Relaxed point defects in AsBO4 (I-4)

Each is one defect in a periodic cell, named by the atoms that it adds and removes. Nearby atoms may have rearranged, and its site needn't be the most stable one. Unless it was free, the lattice is the bulk crystal's, which may come from another functional.

One O vacancy (As15B15O59), relaxed in r2SCAN:
89
Lattice="8.972 4.486 0 4.486 -8.972 0 -20.1869 6.729 -10.2191" pbc="T T T"
As -6.615 2.396 -10.07
O -7.405 0.973 -9.378
O -10.495 -1.022 -9.343
O -11.906 0.992 -9.321
O -14.982 3.5 -9.311
O -10.503 3.463 -9.304
O -16.411 5.5 -9.313
O -11.921 5.476 -9.336
O -7.44 5.561 -9.28
O -10.487 7.93 -9.309
B -6.74 0.026 -8.576
B -11.182 -0.013 -8.542
B -15.704 4.514 -8.506
B -11.231 4.471 -8.534
B -6.862 4.822 -8.276
O -5.578 5.101 -7.907
O -12.192 -0.745 -7.729
O -7.709 -0.719 -7.717
O -10.194 0.692 -7.729
O -5.71 0.722 -7.743
O -12.232 3.776 -7.719
O -14.692 5.214 -7.712
O -10.219 5.193 -7.718
O -7.726 8.271 -7.706
O -7.673 3.923 -7.607
As -8.973 -4.475 -6.812
As -8.95 -0.017 -6.834
As -4.499 0.008 -6.825
As -4.428 4.439 -6.807
As -9.043 4.508 -6.742
O -3.798 -3.228 -5.889
O -5.199 -1.216 -5.901
O -0.72 -1.239 -5.935
O -8.272 1.23 -5.916
O -3.784 1.236 -5.911
O 0.717 1.234 -5.904
O -9.706 3.222 -5.907
O -5.202 3.25 -5.915
O -0.703 3.248 -5.922
O -3.79 5.727 -5.949
B -4.497 -2.207 -5.079
B -0.023 -2.242 -5.12
B -8.986 2.202 -5.095
B -4.486 2.222 -5.095
B -0.002 2.25 -5.109
O -1.035 -2.956 -4.346
O -5.501 -2.935 -4.306
O 0.996 -1.553 -4.333
O -3.482 -1.518 -4.291
O -5.515 1.525 -4.321
O -1.01 1.537 -4.322
O -7.989 2.924 -4.297
O -3.488 2.929 -4.295
O 1.005 2.961 -4.312
O -1.033 5.994 -4.315
As 6.718 -2.257 -3.399
As -2.239 -2.234 -3.394
As 2.224 -2.249 -3.406
As -2.242 2.215 -3.391
As 2.222 2.231 -3.396
O 2.948 -5.495 -2.515
O 1.516 -3.495 -2.516
O 6.024 -3.493 -2.484
O -1.496 -1.027 -2.505
O 2.945 -1.004 -2.54
O 7.433 -1.019 -2.512
O -2.933 0.975 -2.501
O 1.505 1.001 -2.516
O 6.021 0.996 -2.519
O 2.945 3.461 -2.49
B 2.224 -4.503 -1.724
B 6.749 -4.501 -1.694
B -2.163 -0.008 -1.66
B 2.176 -0.048 -1.696
B 6.722 -0.008 -1.711
O 1.189 -0.731 -0.958
O 1.233 -5.208 -0.914
O 5.719 -5.206 -0.879
O 3.238 -3.771 -0.916
O 7.748 -3.8 -0.891
O 5.702 -0.721 -0.926
O -1.207 0.678 -0.888
O 3.213 0.695 -0.9
O 7.726 0.69 -0.907
O 5.746 3.749 -0.903
As 9.007 -4.508 -0.009
As 4.5 -4.425 -0.031
As 4.468 -0.001 -0.027
As 8.973 -0.001 -0.008
